Relaxed point defects in Mn2FeGe5 (P-4n2)

Each is one defect in a periodic cell, named by the atoms that it adds and removes. Nearby atoms may have rearranged, and its site needn't be the most stable one. Unless it was free, the lattice is the bulk crystal's, which may come from another functional.

One Mn vacancy (Fe16Ge80Mn31, net moment 4.6 μB), relaxed in r2SCAN:
127
Lattice="11.5069 0 0 11.5069 11.5069 0 23.0138 0 13.9873" pbc="T T T"
Mn 5.755 0.006 0.004
Mn 17.259 5.748 0.004
Ge 7.074 1.963 0.736
Ge 15.94 3.79 0.736
Ge 12.84 7.691 0.717
Ge 18.575 7.71 0.722
Ge 15.945 9.55 0.722
Ge 21.68 9.569 0.717
Ge 12.77 1.955 0.785
Ge 10.244 3.798 0.785
Fe 2.88 0.005 1.213
Fe 8.649 0.019 1.234
Fe 8.627 5.749 1.213
Fe 14.365 5.734 1.234
Ge 4.817 1.119 2.115
Ge 18.196 4.635 2.115
Ge 10.562 6.897 2.096
Ge 16.313 6.864 2.114
Ge 18.208 10.396 2.114
Ge 23.959 10.363 2.096
Ge 10.61 1.226 2.217
Ge 12.404 4.527 2.217
Mn 8.657 2.875 2.397
Mn 14.357 2.879 2.397
Mn 14.387 8.626 2.381
Mn 20.133 8.634 2.381
Ge 7.643 1.013 3.526
Ge 13.389 0.995 3.497
Mn 17.26 2.877 3.484
Ge 15.371 4.74 3.526
Ge 21.132 4.759 3.497
Ge 13.371 6.741 3.468
Ge 19.133 6.757 3.497
Mn 17.26 8.63 3.497
Mn 23.014 8.63 3.51
Ge 21.15 10.52 3.468
Ge 26.894 10.503 3.497
Mn 11.505 0.027 4.596
Mn 23.016 5.727 4.596
Mn 17.256 5.757 4.613
Mn 28.771 11.503 4.613
Ge 9.856 1.98 4.777
Ge 13.158 3.774 4.777
Ge 15.527 1.931 4.897
Ge 18.993 3.822 4.897
Ge 21.256 7.694 4.879
Ge 27.001 7.682 4.879
Ge 19.027 9.578 4.879
Ge 24.772 9.566 4.879
Fe 20.156 0.019 5.76
Fe 25.871 5.735 5.76
Fe 20.142 5.756 5.781
Fe 25.886 11.504 5.781
Ge 12.428 1.614 6.209
Ge 22.093 4.14 6.209
Ge 18.199 1.543 6.276
Ge 16.321 4.21 6.276
Ge 18.181 7.315 6.272
Ge 23.927 7.309 6.258
Ge 27.847 9.945 6.272
Ge 22.101 9.951 6.258
Mn 14.389 2.87 7.002
Mn 20.132 2.883 7.002
Mn 20.143 8.632 6.99
Mn 25.885 8.628 6.99
Ge 15.701 0.913 7.719
Ge 21.488 0.927 7.678
Ge 18.82 4.84 7.719
Ge 24.539 4.826 7.678
Ge 21.468 6.664 7.694
Ge 27.199 6.671 7.708
Ge 24.559 10.596 7.694
Ge 30.336 10.59 7.708
Fe 17.26 2.877 8.208
Fe 23.014 2.877 8.197
Fe 23.014 8.63 8.193
Fe 28.767 8.63 8.203
Ge 24.939 1.741 9.094
Ge 19.202 1.751 9.108
Ge 21.088 4.013 9.094
Ge 26.826 4.002 9.108
Ge 24.943 7.498 9.096
Ge 30.707 7.505 9.1
Ge 26.828 9.756 9.1
Ge 32.591 9.762 9.096
Mn 17.263 -0.001 9.369
Mn 23.017 5.756 9.368
Mn 28.765 5.754 9.369
Mn 34.517 11.504 9.368
Mn 25.89 0 10.49
Ge 22 1.863 10.49
Ge 27.755 1.863 10.494
Ge 24.028 3.891 10.49
Ge 29.779 3.89 10.494
Mn 25.895 5.758 10.49
Mn 31.644 5.753 10.49
Ge 27.757 7.62 10.49
Ge 33.507 7.618 10.487
Ge 29.778 9.641 10.49
Ge 35.534 9.642 10.487
Mn 31.639 11.502 10.49
Mn 25.894 2.88 11.613
Mn 31.641 2.873 11.613
Mn 31.643 8.633 11.612
Mn 37.398 8.627 11.612
Ge 29.9 0.947 11.885
Ge 24.15 0.951 11.887
Ge 27.635 4.806 11.885
Ge 33.385 4.802 11.887
Ge 29.893 6.691 11.881
Ge 35.646 6.688 11.873
Ge 33.395 10.572 11.873
Ge 39.149 10.57 11.881
Fe 28.767 2.877 12.788
Fe 34.521 2.877 12.784
Fe 34.521 8.63 12.773
Fe 40.274 8.63 12.778
Ge 26.802 1.331 13.286
Ge 32.571 1.351 13.303
Ge 30.733 4.422 13.286
Ge 36.47 4.402 13.303
Ge 32.557 7.071 13.262
Ge 38.315 7.062 13.273
Ge 36.484 10.189 13.262
Ge 42.234 10.199 13.273
Mn 34.514 5.759 13.979
Mn 34.527 11.501 13.979

One Fe vacancy (Fe15Ge80Mn32, net moment 3 μB), relaxed in r2SCAN:
127
Lattice="11.5069 0 0 11.5069 11.5069 0 23.0138 0 13.9873" pbc="T T T"
Ge 7.071 1.947 0.72
Ge 12.822 1.954 0.717
Ge 10.192 3.799 0.717
Ge 15.943 3.806 0.72
Ge 12.821 7.708 0.721
Ge 18.566 7.712 0.72
Ge 15.955 9.548 0.72
Ge 21.7 9.552 0.721
Fe 8.629 5.756 1.211
Fe 14.381 5.756 1.202
Fe 14.385 11.504 1.211
Fe 20.14 11.505 1.202
Ge 4.813 1.116 2.119
Ge 10.568 1.114 2.11
Ge 12.446 4.639 2.11
Ge 18.201 4.637 2.119
Ge 10.564 6.872 2.115
Ge 16.311 6.873 2.107
Ge 18.209 10.387 2.107
Ge 23.957 10.388 2.115
Mn 8.628 2.881 2.367
Mn 14.386 2.873 2.367
Mn 14.386 8.638 2.363
Mn 20.135 8.622 2.363
Ge 7.626 1.019 3.509
Ge 13.373 1.024 3.52
Mn 11.507 2.877 3.495
Mn 17.26 2.877 3.489
Ge 15.388 4.734 3.509
Ge 21.148 4.73 3.52
Ge 13.398 6.778 3.502
Ge 19.126 6.77 3.505
Mn 17.26 8.63 3.475
Mn 23.014 8.63 3.49
Ge 21.123 10.483 3.502
Ge 26.901 10.491 3.505
Mn 17.261 0.004 4.616
Mn 17.26 5.749 4.616
Mn 23.024 5.774 4.602
Mn 23.004 11.486 4.602
Ge 15.522 1.938 4.904
Ge 21.271 1.953 4.899
Ge 13.249 3.8 4.899
Ge 18.998 3.816 4.904
Ge 21.262 7.69 4.891
Ge 27.044 7.696 4.902
Ge 18.984 9.564 4.902
Ge 24.766 9.57 4.891
Fe 20.135 0 5.76
Fe 20.124 5.759 5.786
Fe 25.892 5.754 5.76
Fe 25.904 11.501 5.786
Ge 12.457 1.493 6.324
Ge 18.176 1.541 6.302
Ge 16.345 4.212 6.302
Ge 22.064 4.26 6.324
Ge 18.177 7.268 6.315
Ge 23.945 7.319 6.282
Ge 22.082 9.942 6.282
Ge 27.85 9.992 6.315
Mn 20.17 2.863 6.993
Mn 25.857 2.891 6.993
Mn 25.906 8.625 6.991
Mn 31.629 8.636 6.991
Ge 21.645 0.986 7.583
Ge 24.382 4.767 7.583
Ge 21.41 6.678 7.75
Ge 27.188 6.659 7.718
Ge 24.617 10.582 7.75
Ge 30.347 10.601 7.718
Ge 15.621 0.927 7.797
Ge 18.9 4.826 7.797
Fe 17.26 2.877 8.212
Fe 23.014 8.63 8.208
Fe 28.767 8.63 8.202
Ge 19.227 1.726 9.065
Ge 24.789 1.852 9.079
Ge 21.239 3.901 9.079
Ge 26.801 4.028 9.065
Ge 24.942 7.473 9.081
Ge 30.702 7.539 9.126
Ge 26.832 9.721 9.126
Ge 32.592 9.788 9.081
Mn 17.257 -0.001 9.364
Mn 23.02 0.004 9.371
Mn 23.008 5.749 9.371
Mn 28.771 5.754 9.364
Mn 25.878 0.029 10.414
Mn 31.656 5.725 10.414
Ge 21.983 1.843 10.487
Ge 27.737 1.888 10.454
Ge 24.045 3.911 10.487
Ge 29.798 3.865 10.454
Mn 25.906 5.766 10.518
Ge 27.771 7.608 10.507
Ge 33.51 7.631 10.481
Ge 35.532 9.63 10.481
Ge 29.763 9.652 10.507
Mn 31.629 11.494 10.518
Mn 25.897 2.88 11.634
Mn 31.638 2.873 11.634
Mn 31.642 8.624 11.601
Mn 37.4 8.636 11.601
Ge 24.15 0.936 11.88
Ge 29.862 0.944 11.863
Ge 27.672 4.81 11.863
Ge 33.384 4.818 11.88
Ge 29.93 6.683 11.878
Ge 35.634 6.694 11.873
Ge 33.407 10.566 11.873
Ge 39.111 10.578 11.878
Fe 28.767 2.877 12.785
Fe 34.521 2.877 12.777
Fe 34.521 8.63 12.776
Fe 40.274 8.63 12.757
Ge 38.318 7.058 13.247
Ge 42.23 10.202 13.247
Ge 26.822 1.34 13.302
Ge 32.577 1.307 13.258
Ge 30.713 4.413 13.302
Ge 36.464 4.446 13.258
Ge 32.568 7.099 13.29
Ge 36.474 10.161 13.29
Mn 28.772 5.755 13.982
Mn 34.511 5.761 13.986
Mn 34.53 11.5 13.986
Mn 40.269 11.505 13.982

One Ge vacancy (Fe16Ge79Mn32, net moment 2 μB), relaxed in r2SCAN:
127
Lattice="11.5069 0 0 11.5069 11.5069 0 23.0138 0 13.9873" pbc="T T T"
Ge 6.935 1.929 0.771
Ge 16.109 3.811 0.801
Ge 12.735 7.653 0.788
Ge 18.488 7.699 0.752
Ge 16.053 9.558 0.785
Ge 21.841 9.564 0.79
Ge 12.619 1.976 0.85
Ge 10.486 3.82 0.933
Fe 20.137 11.497 1.127
Fe 2.885 0 1.151
Fe 8.642 5.759 1.152
Fe 14.413 5.769 1.196
Ge 16.331 6.806 2.128
Ge 24.006 10.451 2.146
Ge 4.816 0.99 2.157
Ge 10.511 0.968 2.2
Mn 8.623 2.871 2.214
Mn 14.403 2.852 2.245
Ge 18.256 4.722 2.164
Ge 10.632 6.689 2.166
Ge 18.253 10.453 2.154
Mn 14.38 8.62 2.311
Mn 20.164 8.603 2.251
Mn 11.521 2.918 3.237
Mn 17.252 2.873 3.338
Ge 13.372 6.651 3.369
Mn 17.261 8.63 3.379
Mn 23.002 8.624 3.353
Ge 7.675 1.093 3.546
Ge 13.441 1.054 3.54
Ge 15.328 4.71 3.489
Ge 21.107 4.668 3.521
Ge 19.178 6.834 3.545
Ge 26.86 10.429 3.546
Ge 21.095 10.384 3.575
Mn 11.505 0.006 4.526
Mn 17.265 -0.001 4.529
Mn 17.258 5.75 4.521
Mn 22.99 5.757 4.589
Ge 13.184 3.845 4.806
Ge 27.025 7.694 4.841
Ge 15.638 1.956 4.932
Ge 21.407 1.956 4.939
Ge 18.88 3.798 4.938
Ge 21.354 7.709 4.922
Ge 24.672 9.535 4.894
Ge 18.877 9.561 4.957
Fe 14.387 0 5.711
Fe 20.138 0.004 5.714
Fe 20.132 5.746 5.714
Fe 25.901 5.747 5.742
Ge 12.428 1.435 6.333
Ge 18.163 7.178 6.337
Ge 23.951 7.217 6.328
Ge 27.849 10.052 6.321
Ge 18.169 1.405 6.365
Ge 16.348 4.343 6.356
Ge 22.092 4.341 6.39
Ge 22.105 10.093 6.357
Mn 14.376 2.885 6.895
Mn 20.134 2.872 6.92
Mn 20.135 8.637 6.926
Mn 25.892 8.637 6.922
Ge 24.696 4.817 7.748
Ge 15.564 0.937 7.772
Ge 21.327 0.933 7.776
Ge 18.959 4.82 7.784
Ge 21.335 6.7 7.758
Ge 27.092 6.694 7.759
Ge 24.694 10.58 7.759
Ge 30.458 10.576 7.788
Fe 17.258 2.876 8.131
Fe 23.013 2.868 8.118
Fe 23.017 8.637 8.128
Fe 28.767 8.635 8.127
Ge 26.872 3.918 9.145
Ge 24.909 7.593 9.14
Ge 30.665 7.597 9.141
Ge 26.864 9.662 9.145
Mn 23.015 0.002 9.244
Ge 19.159 1.86 9.162
Ge 24.902 1.858 9.164
Ge 21.126 3.894 9.167
Mn 23.015 5.747 9.224
Mn 28.771 5.755 9.238
Ge 32.63 9.652 9.162
Mn 17.256 0.01 9.251
Mn 25.888 0.002 10.35
Mn 25.9 5.762 10.342
Mn 31.643 5.751 10.333
Mn 31.641 11.501 10.344
Ge 27.809 7.536 10.542
Ge 29.724 9.714 10.53
Ge 35.478 9.713 10.532
Ge 22.051 1.771 10.566
Ge 27.793 1.796 10.55
Ge 23.977 4 10.589
Ge 29.719 3.986 10.565
Ge 33.562 7.516 10.562
Mn 31.636 2.873 11.521
Mn 31.642 8.629 11.516
Mn 37.402 8.638 11.523
Mn 25.879 2.884 11.563
Ge 24.267 0.931 11.94
Ge 30.021 0.932 11.927
Ge 30.023 6.67 11.928
Ge 35.796 6.67 11.932
Ge 33.268 10.594 11.948
Ge 39.035 10.589 11.923
Ge 27.475 4.819 11.973
Ge 33.217 4.811 11.963
Fe 28.771 2.88 12.712
Fe 34.523 2.875 12.686
Fe 34.534 8.626 12.708
Fe 40.276 8.632 12.707
Ge 38.322 7.196 13.346
Ge 36.485 10.073 13.332
Ge 42.243 10.075 13.316
Ge 26.802 1.471 13.378
Ge 32.565 1.578 13.445
Ge 30.757 4.256 13.402
Ge 32.55 7.264 13.386
Ge 36.469 4.185 13.578
Mn 23.01 0.008 13.927
Mn 28.786 5.757 13.918
Mn 34.513 5.761 13.872
Mn 40.275 11.497 13.917
